Relaxed surfaces of Pd4Zr4Hf3 (P4/nmm)

Miller indices refer to the conventional cell with roughly a = 3.3 Å, c = 38.1 Å. A slab's termination, or an adsorbate's site, needn't be the most stable one. Unless it was free, the lattice is the bulk crystal's, which may come from another functional.

A (001) slab (6 Hf, 8 Pd and 8 Zr atoms), relaxed in r2SCAN:
22
Lattice="3.3306 0 0 0 3.3306 0 0 0 51.9535" pbc="T T F"
Pd 2.498 2.498 7.475
Zr 0.833 0.833 8.882
Hf 2.498 2.498 10.895
Pd 0.833 0.833 12.511
Zr 2.498 2.498 14.254
Hf 0.833 0.833 16.25
Pd 2.498 2.498 17.865
Zr 0.833 0.833 19.621
Hf 2.498 2.498 21.607
Pd 0.833 0.833 23.234
Zr 2.498 2.498 24.965
Zr 0.833 0.833 26.989
Pd 2.498 2.498 28.719
Hf 0.833 0.833 30.346
Zr 2.498 2.498 32.332
Pd 0.833 0.833 34.089
Hf 2.498 2.498 35.704
Zr 0.833 0.833 37.699
Pd 2.498 2.498 39.442
Hf 0.833 0.833 41.059
Zr 2.498 2.498 43.072
Pd 0.833 0.833 44.479

A (001) slab with H added as an adsorbate (1 H, 24 Hf, 32 Pd and 32 Zr atoms), relaxed in r2SCAN with the first 44 atoms held:
89
Lattice="6.6612 0 0 0 6.6612 0 0 0 51.9535" pbc="T T F"
Pd 2.498 2.498 6.225
Pd 5.829 2.498 6.225
Pd 2.498 5.829 6.225
Pd 5.829 5.829 6.225
Zr 0.833 0.833 7.632
Zr 4.163 0.833 7.632
Zr 0.833 4.163 7.632
Zr 4.163 4.163 7.632
Hf 2.498 2.498 9.645
Hf 5.829 2.498 9.645
Hf 2.498 5.829 9.645
Hf 5.829 5.829 9.645
Pd 0.833 0.833 11.261
Pd 4.163 0.833 11.261
Pd 0.833 4.163 11.261
Pd 4.163 4.163 11.261
Zr 2.498 2.498 13.004
Zr 5.829 2.498 13.004
Zr 2.498 5.829 13.004
Zr 5.829 5.829 13.004
Hf 0.833 0.833 15
Hf 4.163 0.833 15
Hf 0.833 4.163 15
Hf 4.163 4.163 15
Pd 2.498 2.498 16.615
Pd 5.829 2.498 16.615
Pd 2.498 5.829 16.615
Pd 5.829 5.829 16.615
Zr 0.833 0.833 18.371
Zr 4.163 0.833 18.371
Zr 0.833 4.163 18.371
Zr 4.163 4.163 18.371
Hf 2.498 2.498 20.357
Hf 5.829 2.498 20.357
Hf 2.498 5.829 20.357
Hf 5.829 5.829 20.357
Pd 0.833 0.833 21.984
Pd 4.163 0.833 21.984
Pd 0.833 4.163 21.984
Pd 4.163 4.163 21.984
Zr 2.498 2.498 23.715
Zr 5.829 2.498 23.715
Zr 2.498 5.829 23.715
Zr 5.829 5.829 23.715
Zr 0.833 0.833 25.731
Zr 4.163 0.833 25.731
Zr 0.833 4.163 25.732
Zr 4.163 4.163 25.732
Pd 2.498 2.498 27.461
Pd 5.829 2.498 27.462
Pd 2.498 5.829 27.461
Pd 5.829 5.829 27.462
Hf 0.832 0.833 29.085
Hf 4.163 0.833 29.085
Hf 0.832 4.163 29.086
Hf 4.164 4.163 29.086
Zr 2.498 2.498 31.066
Zr 5.829 2.498 31.065
Zr 2.498 5.829 31.066
Zr 5.829 5.829 31.065
Pd 0.835 0.833 32.821
Pd 4.161 0.833 32.821
Pd 0.834 4.163 32.819
Pd 4.162 4.163 32.819
Hf 2.498 2.497 34.436
Hf 5.829 2.497 34.43
Hf 2.498 5.829 34.436
Hf 5.829 5.829 34.43
Zr 0.827 0.833 36.42
Zr 4.169 0.833 36.42
Zr 0.827 4.163 36.418
Zr 4.168 4.163 36.418
Pd 2.498 2.503 38.134
Pd 2.498 5.823 38.134
Pd 5.829 2.508 38.176
Pd 5.829 5.818 38.176
Hf 0.854 0.833 39.771
Hf 4.142 0.833 39.771
Hf 0.86 4.163 39.788
Hf 4.136 4.163 39.788
Zr 5.829 2.504 41.733
Zr 5.829 5.822 41.733
Zr 2.498 2.486 41.864
Zr 2.498 5.841 41.864
Pd 0.757 4.163 43.209
Pd 4.239 4.163 43.209
Pd 0.653 0.833 43.287
Pd 4.343 0.833 43.287
H 2.498 0.833 43.454

A (001) slab with H added as an adsorbate (1 H, 24 Hf, 32 Pd and 32 Zr atoms), relaxed in r2SCAN with the first 44 atoms held:
89
Lattice="6.6612 0 0 0 6.6612 0 0 0 51.9535" pbc="T T F"
Pd 2.498 2.498 6.225
Pd 5.829 2.498 6.225
Pd 2.498 5.829 6.225
Pd 5.829 5.829 6.225
Zr 0.833 0.833 7.632
Zr 4.163 0.833 7.632
Zr 0.833 4.163 7.632
Zr 4.163 4.163 7.632
Hf 2.498 2.498 9.645
Hf 5.829 2.498 9.645
Hf 2.498 5.829 9.645
Hf 5.829 5.829 9.645
Pd 0.833 0.833 11.261
Pd 4.163 0.833 11.261
Pd 0.833 4.163 11.261
Pd 4.163 4.163 11.261
Zr 2.498 2.498 13.004
Zr 5.829 2.498 13.004
Zr 2.498 5.829 13.004
Zr 5.829 5.829 13.004
Hf 0.833 0.833 15
Hf 4.163 0.833 15
Hf 0.833 4.163 15
Hf 4.163 4.163 15
Pd 2.498 2.498 16.615
Pd 5.829 2.498 16.615
Pd 2.498 5.829 16.615
Pd 5.829 5.829 16.615
Zr 0.833 0.833 18.371
Zr 4.163 0.833 18.371
Zr 0.833 4.163 18.371
Zr 4.163 4.163 18.371
Hf 2.498 2.498 20.357
Hf 5.829 2.498 20.357
Hf 2.498 5.829 20.357
Hf 5.829 5.829 20.357
Pd 0.833 0.833 21.984
Pd 4.163 0.833 21.984
Pd 0.833 4.163 21.984
Pd 4.163 4.163 21.984
Zr 2.498 2.498 23.715
Zr 5.829 2.498 23.715
Zr 2.498 5.829 23.715
Zr 5.829 5.829 23.715
Zr 0.832 0.833 25.734
Zr 4.163 0.833 25.735
Zr 0.832 4.163 25.734
Zr 4.163 4.163 25.735
Pd 2.498 2.498 27.468
Pd 5.829 2.498 27.468
Pd 2.498 5.829 27.467
Pd 5.829 5.829 27.467
Hf 0.832 0.832 29.092
Hf 4.163 0.832 29.091
Hf 0.832 4.163 29.092
Hf 4.163 4.163 29.091
Zr 2.497 2.498 31.074
Zr 5.828 2.498 31.073
Zr 2.497 5.829 31.074
Zr 5.828 5.829 31.074
Pd 0.832 0.829 32.831
Pd 4.162 0.83 32.829
Pd 0.832 4.167 32.831
Pd 4.162 4.166 32.829
Hf 2.499 2.498 34.441
Hf 5.825 2.498 34.441
Hf 2.499 5.829 34.45
Hf 5.826 5.829 34.45
Zr 0.831 0.837 36.428
Zr 4.162 0.839 36.438
Zr 0.831 4.159 36.428
Zr 4.162 4.157 36.438
Pd 2.472 2.498 38.191
Pd 5.852 2.498 38.192
Pd 2.489 5.829 38.157
Pd 5.836 5.829 38.16
Hf 0.833 0.807 39.795
Hf 4.162 0.813 39.794
Hf 0.833 4.189 39.795
Hf 4.162 4.182 39.794
Zr 2.486 2.498 41.759
Zr 5.837 2.498 41.756
Zr 2.518 5.829 41.835
Zr 5.808 5.829 41.832
Pd 0.83 0.831 43.205
Pd 4.164 1.035 43.223
Pd 4.164 3.961 43.223
Pd 0.83 4.165 43.205
H 4.139 2.498 44.32

A (001) slab with H added as an adsorbate (1 H, 24 Hf, 32 Pd and 32 Zr atoms), relaxed in r2SCAN with the first 44 atoms held:
89
Lattice="6.6612 0 0 0 6.6612 0 0 0 51.9535" pbc="T T F"
Pd 2.498 2.498 6.225
Pd 5.829 2.498 6.225
Pd 2.498 5.829 6.225
Pd 5.829 5.829 6.225
Zr 0.833 0.833 7.632
Zr 4.163 0.833 7.632
Zr 0.833 4.163 7.632
Zr 4.163 4.163 7.632
Hf 2.498 2.498 9.645
Hf 5.829 2.498 9.645
Hf 2.498 5.829 9.645
Hf 5.829 5.829 9.645
Pd 0.833 0.833 11.261
Pd 4.163 0.833 11.261
Pd 0.833 4.163 11.261
Pd 4.163 4.163 11.261
Zr 2.498 2.498 13.004
Zr 5.829 2.498 13.004
Zr 2.498 5.829 13.004
Zr 5.829 5.829 13.004
Hf 0.833 0.833 15
Hf 4.163 0.833 15
Hf 0.833 4.163 15
Hf 4.163 4.163 15
Pd 2.498 2.498 16.615
Pd 5.829 2.498 16.615
Pd 2.498 5.829 16.615
Pd 5.829 5.829 16.615
Zr 0.833 0.833 18.371
Zr 4.163 0.833 18.371
Zr 0.833 4.163 18.371
Zr 4.163 4.163 18.371
Hf 2.498 2.498 20.357
Hf 5.829 2.498 20.357
Hf 2.498 5.829 20.357
Hf 5.829 5.829 20.357
Pd 0.833 0.833 21.984
Pd 4.163 0.833 21.984
Pd 0.833 4.163 21.984
Pd 4.163 4.163 21.984
Zr 2.498 2.498 23.715
Zr 5.829 2.498 23.715
Zr 2.498 5.829 23.715
Zr 5.829 5.829 23.715
Zr 0.833 0.833 25.726
Zr 4.163 0.833 25.726
Zr 0.833 4.163 25.726
Zr 4.163 4.163 25.725
Pd 2.499 2.499 27.451
Pd 5.828 2.499 27.451
Pd 2.499 5.828 27.451
Pd 5.828 5.828 27.451
Hf 0.833 0.833 29.069
Hf 4.163 0.833 29.07
Hf 0.833 4.163 29.07
Hf 4.163 4.163 29.072
Zr 2.498 2.498 31.045
Zr 5.829 2.498 31.045
Zr 2.498 5.829 31.045
Zr 5.829 5.829 31.045
Pd 0.833 0.833 32.79
Pd 4.163 0.833 32.791
Pd 0.833 4.163 32.791
Pd 4.163 4.163 32.791
Hf 2.496 2.496 34.406
Hf 5.831 2.496 34.406
Hf 2.496 5.831 34.406
Hf 5.831 5.831 34.406
Zr 0.833 0.833 36.395
Zr 4.163 0.833 36.388
Zr 0.833 4.163 36.388
Zr 4.163 4.163 36.374
Pd 2.515 2.515 38.122
Pd 5.811 2.515 38.122
Pd 2.515 5.811 38.122
Pd 5.811 5.811 38.122
Hf 0.833 0.833 39.74
Hf 4.163 0.833 39.741
Hf 0.833 4.163 39.741
Hf 4.163 4.163 39.747
Zr 2.494 2.494 41.741
Zr 5.832 2.494 41.741
Zr 2.494 5.832 41.741
Zr 5.832 5.832 41.741
Pd 0.833 0.833 43.127
Pd 4.163 0.833 43.14
Pd 0.833 4.163 43.14
Pd 4.163 4.163 43.176
H 0.833 0.833 44.731
